Relaxed structures: HfSeTe

Biaxial strain was applied to HfSeTe in the (0001) plane. Positive strain is tensile. The atoms and the rest of the lattice relaxed, so that the only stress is the imposed one.

HfSeTe (P3m1), relaxed in rVV10 (VASP):
{"group": "P3m1", "cell": {"a": 3.905, "c": 6.525}, "sites": [["Hf", "1a", 0, 0, 0.0001], ["Se", "1b", "1/3", "2/3", 0.2291], ["Te", "1c", "2/3", "1/3", 0.7138]]}

HfSeTe (P3m1), relaxed in SCAN+rVV10 (VASP):
{"group": "P3m1", "cell": {"a": 3.839, "c": 6.533}, "sites": [["Hf", "1a", 0, 0, 0.0003], ["Se", "1b", "1/3", "2/3", 0.2232], ["Te", "1c", "2/3", "1/3", 0.7194]]}

HfSeTe (P3m1), relaxed in HSE06+D3(BJ) (our DFT code):
{"group": "P3m1", "cell": {"a": 3.801, "c": 6.238}, "sites": [["Hf", "1a", 0, 0, 0.9992], ["Se", "1b", "1/3", "2/3", 0.238], ["Te", "1c", "2/3", "1/3", 0.7058]]}

HfSeTe (P3m1), relaxed in optB88-vdW (CP2K):
{"group": "P3m1", "cell": {"a": 3.88, "c": 6.586}, "sites": [["Hf", "1a", 0, 0, 0.9998], ["Se", "1b", "1/3", "2/3", 0.2247], ["Te", "1c", "2/3", "1/3", 0.7185]]}

HfSeTe (P3m1), +1% biaxial strain in the (0001) plane, relaxed in r2SCAN+D3(BJ) (our DFT code):
{"group": "P3m1", "cell": {"a": 3.901, "c": 6.48}, "sites": [["Hf", "1a", 0, 0, 0.9998], ["Se", "1b", "1/3", "2/3", 0.2228], ["Te", "1c", "2/3", "1/3", 0.7204]]}

HfSeTe (P3m1), +1% biaxial strain in the (0001) plane, relaxed in rVV10 (VASP):
{"group": "P3m1", "cell": {"a": 3.944, "c": 6.485}, "sites": [["Hf", "1a", 0, 0, 0.0004], ["Se", "1b", "1/3", "2/3", 0.2277], ["Te", "1c", "2/3", "1/3", 0.715]]}

HfSeTe (P3m1), +1% biaxial strain in the (0001) plane, relaxed in LDA (GPAW):
{"group": "P3m1", "cell": {"a": 3.769, "c": 6.264}, "sites": [["Hf", "1a", 0, 0, 0.0003], ["Se", "1b", "1/3", "2/3", 0.2364], ["Te", "1c", "2/3", "1/3", 0.7063]]}

HfSeTe (P3m1), +1% biaxial strain in the (0001) plane, relaxed in SCAN+rVV10 (VASP):
{"group": "P3m1", "cell": {"a": 3.877, "c": 6.493}, "sites": [["Hf", "1a", 0, 0, 0.0007], ["Se", "1b", "1/3", "2/3", 0.2218], ["Te", "1c", "2/3", "1/3", 0.7205]]}

HfSeTe (P3m1), +1% biaxial strain in the (0001) plane, relaxed in r2SCAN+rVV10 (VASP):
{"group": "P3m1", "cell": {"a": 3.902, "c": 6.489}, "sites": [["Hf", "1a", 0, 0, 0], ["Se", "1b", "1/3", "2/3", 0.2222], ["Te", "1c", "2/3", "1/3", 0.7208]]}

HfSeTe (P3m1), +1% biaxial strain in the (0001) plane, relaxed in HSE06+D3(BJ) (our DFT code):
{"group": "P3m1", "cell": {"a": 3.838, "c": 6.213}, "sites": [["Hf", "1a", 0, 0, 0.9994], ["Se", "1b", "1/3", "2/3", 0.2364], ["Te", "1c", "2/3", "1/3", 0.7072]]}

HfSeTe (P3m1), +1% biaxial strain in the (0001) plane, relaxed in optB88-vdW (CP2K):
{"group": "P3m1", "cell": {"a": 3.919, "c": 6.548}, "sites": [["Hf", "1a", 0, 0, 0], ["Se", "1b", "1/3", "2/3", 0.2234], ["Te", "1c", "2/3", "1/3", 0.7196]]}

HfSeTe (P3m1), +2% biaxial strain in the (0001) plane, relaxed in r2SCAN+D3(BJ) (our DFT code):
{"group": "P3m1", "cell": {"a": 3.94, "c": 6.448}, "sites": [["Hf", "1a", 0, 0, 0.0002], ["Se", "1b", "1/3", "2/3", 0.2212], ["Te", "1c", "2/3", "1/3", 0.7217]]}

HfSeTe (P3m1), +2% biaxial strain in the (0001) plane, relaxed in rVV10 (VASP):
{"group": "P3m1", "cell": {"a": 3.983, "c": 6.447}, "sites": [["Hf", "1a", 0, 0, 0.0007], ["Se", "1b", "1/3", "2/3", 0.2262], ["Te", "1c", "2/3", "1/3", 0.7161]]}

HfSeTe (P3m1), +2% biaxial strain in the (0001) plane, relaxed in LDA (GPAW):
{"group": "P3m1", "cell": {"a": 3.807, "c": 6.231}, "sites": [["Hf", "1a", 0, 0, 0.0005], ["Se", "1b", "1/3", "2/3", 0.2348], ["Te", "1c", "2/3", "1/3", 0.7077]]}

HfSeTe (P3m1), +2% biaxial strain in the (0001) plane, relaxed in SCAN+rVV10 (VASP):
{"group": "P3m1", "cell": {"a": 3.915, "c": 6.463}, "sites": [["Hf", "1a", 0, 0, 0.001], ["Se", "1b", "1/3", "2/3", 0.2201], ["Te", "1c", "2/3", "1/3", 0.7219]]}

HfSeTe (P3m1), +2% biaxial strain in the (0001) plane, relaxed in r2SCAN+rVV10 (VASP):
{"group": "P3m1", "cell": {"a": 3.94, "c": 6.454}, "sites": [["Hf", "1a", 0, 0, 0.0003], ["Se", "1b", "1/3", "2/3", 0.2207], ["Te", "1c", "2/3", "1/3", 0.7219]]}

HfSeTe (P3m1), +2% biaxial strain in the (0001) plane, relaxed in HSE06+D3(BJ) (our DFT code):
{"group": "P3m1", "cell": {"a": 3.876, "c": 6.186}, "sites": [["Hf", "1a", 0, 0, 0.9997], ["Se", "1b", "1/3", "2/3", 0.2347], ["Te", "1c", "2/3", "1/3", 0.7086]]}

HfSeTe (P3m1), +2% biaxial strain in the (0001) plane, relaxed in optB88-vdW (CP2K):
{"group": "P3m1", "cell": {"a": 3.957, "c": 6.509}, "sites": [["Hf", "1a", 0, 0, 0.0003], ["Se", "1b", "1/3", "2/3", 0.222], ["Te", "1c", "2/3", "1/3", 0.7207]]}

HfSeTe (P3m1), +3% biaxial strain in the (0001) plane, relaxed in r2SCAN+D3(BJ) (our DFT code):
{"group": "P3m1", "cell": {"a": 3.978, "c": 6.416}, "sites": [["Hf", "1a", 0, 0, 0.0005], ["Se", "1b", "1/3", "2/3", 0.2196], ["Te", "1c", "2/3", "1/3", 0.7229]]}

HfSeTe (P3m1), +3% biaxial strain in the (0001) plane, relaxed in rVV10 (VASP):
{"group": "P3m1", "cell": {"a": 4.022, "c": 6.408}, "sites": [["Hf", "1a", 0, 0, 0.001], ["Se", "1b", "1/3", "2/3", 0.2248], ["Te", "1c", "2/3", "1/3", 0.7172]]}

HfSeTe (P3m1), +3% biaxial strain in the (0001) plane, relaxed in LDA (GPAW):
{"group": "P3m1", "cell": {"a": 3.844, "c": 6.197}, "sites": [["Hf", "1a", 0, 0, 0.0008], ["Se", "1b", "1/3", "2/3", 0.2331], ["Te", "1c", "2/3", "1/3", 0.7092]]}

HfSeTe (P3m1), +3% biaxial strain in the (0001) plane, relaxed in SCAN+rVV10 (VASP):
{"group": "P3m1", "cell": {"a": 3.954, "c": 6.439}, "sites": [["Hf", "1a", 0, 0, 0.0013], ["Se", "1b", "1/3", "2/3", 0.2181], ["Te", "1c", "2/3", "1/3", 0.7236]]}

HfSeTe (P3m1), +3% biaxial strain in the (0001) plane, relaxed in r2SCAN+rVV10 (VASP):
{"group": "P3m1", "cell": {"a": 3.979, "c": 6.419}, "sites": [["Hf", "1a", 0, 0, 0.0007], ["Se", "1b", "1/3", "2/3", 0.2191], ["Te", "1c", "2/3", "1/3", 0.7231]]}

HfSeTe (P3m1), +3% biaxial strain in the (0001) plane, relaxed in HSE06+D3(BJ) (our DFT code):
{"group": "P3m1", "cell": {"a": 3.914, "c": 6.158}, "sites": [["Hf", "1a", 0, 0, 0.0001], ["Se", "1b", "1/3", "2/3", 0.233], ["Te", "1c", "2/3", "1/3", 0.7099]]}

HfSeTe (P3m1), +3% biaxial strain in the (0001) plane, relaxed in optB88-vdW (CP2K):
{"group": "P3m1", "cell": {"a": 3.996, "c": 6.469}, "sites": [["Hf", "1a", 0, 0, 0.0008], ["Se", "1b", "1/3", "2/3", 0.2206], ["Te", "1c", "2/3", "1/3", 0.7216]]}

HfSeTe (P3m1), +3% biaxial strain in the (0001) plane, other dimensions held, relaxed in r2SCAN+D3(BJ) (our DFT code):
{"group": "P3m1", "cell": {"a": 3.978, "c": 6.51}, "sites": [["Hf", "1a", 0, 0, 0.0003], ["Se", "1b", "1/3", "2/3", 0.2166], ["Te", "1c", "2/3", "1/3", 0.7261]]}

HfSeTe (P3m1), +3% biaxial strain in the (0001) plane, other dimensions held, relaxed in rVV10 (VASP):
{"group": "P3m1", "cell": {"a": 4.022, "c": 6.525}, "sites": [["Hf", "1a", 0, 0, 0.0008], ["Se", "1b", "1/3", "2/3", 0.2211], ["Te", "1c", "2/3", "1/3", 0.7211]]}

HfSeTe (P3m1), +3% biaxial strain in the (0001) plane, other dimensions held, relaxed in LDA (GPAW):
{"group": "P3m1", "cell": {"a": 3.844, "c": 6.297}, "sites": [["Hf", "1a", 0, 0, 0.0007], ["Se", "1b", "1/3", "2/3", 0.2295], ["Te", "1c", "2/3", "1/3", 0.7127]]}

HfSeTe (P3m1), +3% biaxial strain in the (0001) plane, other dimensions held, relaxed in SCAN+rVV10 (VASP):
{"group": "P3m1", "cell": {"a": 3.954, "c": 6.534}, "sites": [["Hf", "1a", 0, 0, 0.0011], ["Se", "1b", "1/3", "2/3", 0.2151], ["Te", "1c", "2/3", "1/3", 0.7269]]}

HfSeTe (P3m1), +3% biaxial strain in the (0001) plane, other dimensions held, relaxed in r2SCAN+rVV10 (VASP):
{"group": "P3m1", "cell": {"a": 3.979, "c": 6.521}, "sites": [["Hf", "1a", 0, 0, 0.0005], ["Se", "1b", "1/3", "2/3", 0.2159], ["Te", "1c", "2/3", "1/3", 0.7267]]}

HfSeTe (P3m1), +3% biaxial strain in the (0001) plane, other dimensions held, relaxed in HSE06+D3(BJ) (our DFT code):
{"group": "P3m1", "cell": {"a": 3.914, "c": 6.238}, "sites": [["Hf", "1a", 0, 0, 0.9999], ["Se", "1b", "1/3", "2/3", 0.2304], ["Te", "1c", "2/3", "1/3", 0.7127]]}

HfSeTe (P3m1), +3% biaxial strain in the (0001) plane, other dimensions held, relaxed in optB88-vdW (CP2K):
{"group": "P3m1", "cell": {"a": 3.996, "c": 6.585}, "sites": [["Hf", "1a", 0, 0, 0.0004], ["Se", "1b", "1/3", "2/3", 0.217], ["Te", "1c", "2/3", "1/3", 0.7257]]}
